Relaxed structures: La0.5Y0.5Al0.5Sc0.5O3/AgTa0.5Nb0.5O3 on SrTiO3(001)

Each layer is strained to the substrate's lattice, and an alloy is one ordered cell. In a superlattice, the layers' middles were held while the interfaces relaxed.

A superlattice of the two layers (Ag11Al6La7Nb5O72Sc7Ta6Y6), relaxed in r2SCAN:
120
Lattice="5.524 0 0 0 5.524 0 0.1481 -0.1157 46.8131" pbc="T T T"
Sc 2.763 2.779 0.063
Ta 5.492 5.518 0.121
O 3.83 0.963 0.178
O 4.522 3.8 0.155
O 0.383 0.106 1.993
Ag 0.014 2.727 1.965
Ag 2.771 5.479 2.005
O 2.386 2.854 2.066
O 3.959 1.208 3.737
O 4.384 3.969 3.733
Ta 2.791 2.895 3.939
Nb 5.525 0.13 4.023
O 1.197 1.597 4.223
O 1.596 4.384 4.23
Ag 2.739 0.11 5.948
O 3.06 2.709 5.945
Ag 5.532 2.857 5.935
O 5.21 5.48 5.939
O 1.161 1.596 7.698
O 1.596 4.359 7.699
Ta 5.522 0 7.895
Nb 2.76 2.762 7.895
O 3.925 1.165 8.091
O 4.36 3.928 8.092
O 0.271 0.052 9.866
Ag 5.523 2.714 9.869
O 2.487 2.814 9.87
Ag 2.759 5.476 9.868
O 3.922 1.166 11.645
O 4.357 3.927 11.646
Nb 5.521 0 11.842
Ta 2.759 2.762 11.842
O 1.162 1.597 12.038
O 1.597 4.358 12.039
Ag 2.76 0.048 13.816
O 3.032 2.71 13.814
Ag 5.52 2.81 13.815
O 5.248 5.472 13.818
O 1.162 1.574 15.537
O 1.592 4.361 15.607
Nb 2.661 2.763 15.748
Ta 5.428 -0.022 15.805
O 3.923 1.169 15.969
O 4.35 3.913 16.004
Ag 2.714 -0.029 17.71
O 2.434 2.719 17.736
Ag 5.526 2.675 17.739
O 0.28 0.114 17.751
O 4.38 3.889 19.406
O 3.874 1.071 19.596
Ta 2.795 2.823 19.679
Nb 5.502 0.041 19.755
O 1.633 4.345 19.919
O 1.242 1.491 20.045
O 3.121 2.767 21.592
O 5.215 5.344 21.663
La 2.715 0.145 21.852
Ag 5.519 2.83 21.942
O 1.203 1.448 23.344
O 1.593 4.435 23.481
Al 5.572 -0.041 23.71
Sc 2.754 2.752 23.683
O 4.052 1.11 23.894
O 4.43 3.992 24.105
O 0.424 0.226 25.541
Y 5.488 2.508 25.565
La 2.822 5.332 25.603
O 2.23 2.781 25.687
O 4.359 3.827 27.109
O 3.917 1.226 27.192
Sc 5.556 -0.013 27.529
Al 2.802 2.746 27.525
O 1.247 1.657 27.949
O 1.685 4.272 27.854
La 2.766 0.174 29.436
O 3.375 2.684 29.364
Y 0.105 2.993 29.458
O 5.134 5.265 29.539
O 1.107 1.559 30.964
O 1.583 4.37 31.047
Al 5.578 -0.045 31.365
Sc 2.816 2.717 31.365
O 4.049 1.065 31.683
O 4.525 3.876 31.766
O 0.498 0.173 33.207
Y 5.527 2.447 33.274
La 2.868 5.265 33.302
O 2.258 2.762 33.383
O 4.393 3.787 34.805
O 3.955 1.173 34.883
Sc 5.602 -0.062 35.227
Al 2.84 2.7 35.227
O 1.286 1.612 35.649
O 1.724 4.226 35.572
O 3.421 2.637 37.072
La 2.811 0.134 37.152
Y 0.153 2.952 37.18
O 5.181 5.227 37.247
O 1.151 1.522 38.682
O 1.627 4.327 38.76
Al 5.622 -0.084 39.066
Sc 2.863 2.677 39.071
O 4.095 1.026 39.39
O 4.57 3.835 39.474
O 0.542 0.127 40.89
Y 5.577 2.402 40.964
La 2.907 5.218 40.99
O 2.307 2.718 41.077
O 4.438 3.731 42.512
O 3.997 1.125 42.562
Al 2.876 2.65 42.917
Sc 5.646 5.416 42.879
O 1.75 4.171 43.237
O 1.321 1.558 43.305
La 2.851 0.097 44.802
O 3.442 2.564 44.765
Y 0.164 2.909 44.808
O 5.211 5.203 44.878
O 1.214 1.412 46.299
O 1.64 4.199 46.341
